Relaxed crystal structures

TaTe3 (Cmcm), relaxed in vdW-DF-cx:
{"group": "Cmcm", "cell": {"a": 3.588, "b": 13.244, "c": 8.696}, "sites": [["Ta", "4c", 0, 0.2345, 0.25], ["Te", "4c", 0, 0.5732, 0.25], ["Te", "8f", 0, 0.1475, 0.5652]]}

Ta2Te (P4/nmm), relaxed in vdW-DF-cx:
{"group": "P4/nmm", "origin": 2, "cell": {"a": 3.434, "c": 10.751}, "sites": [["Ta", "2c", 0.25, 0.25, 0.0708], ["Ta", "2c", 0.25, 0.25, 0.7876], ["Te", "2c", 0.25, 0.25, 0.3567]]}

TaMoTe4 (Pmn21), relaxed in vdW-DF-cx:
{"group": "Pmn2_1", "cell": {"a": 3.509, "b": 6.462, "c": 13.356}, "sites": [["Ta", "2a", 0, 0.0665, 0], ["Mo", "2a", 0, 0.5748, 0.4858], ["Te", "2a", 0, 0.1887, 0.3877], ["Te", "2a", 0, 0.3285, 0.8371], ["Te", "2a", 0, 0.6697, 0.098], ["Te", "2a", 0, 0.8298, 0.6505]]}

Zr2TaTe6 (C2/m), relaxed in vdW-DF-cx:
{"group": "C2/m", "cell": {"a": 14.841, "b": 3.804, "c": 9.347, "beta": 108.82}, "sites": [["Zr", "4i", 0.3347, 0, 0.6686], ["Ta", "2a", 0, 0, 0], ["Te", "4i", 0.0164, 0, 0.3082], ["Te", "4i", 0.3147, 0, 0.3509], ["Te", "4i", 0.3576, 0, 0.985]]}

HfTa2Te6 (C2/m), relaxed in vdW-DF-cx:
{"group": "C2/m", "cell": {"a": 14.782, "b": 3.709, "c": 9.351, "beta": 110.21}, "sites": [["Hf", "2a", 0, 0, 0], ["Ta", "4i", 0.321, 0, 0.6441], ["Te", "4i", 0.0282, 0, 0.3176], ["Te", "4i", 0.3183, 0, 0.3484], ["Te", "4i", 0.3496, 0, 0.9662]]}
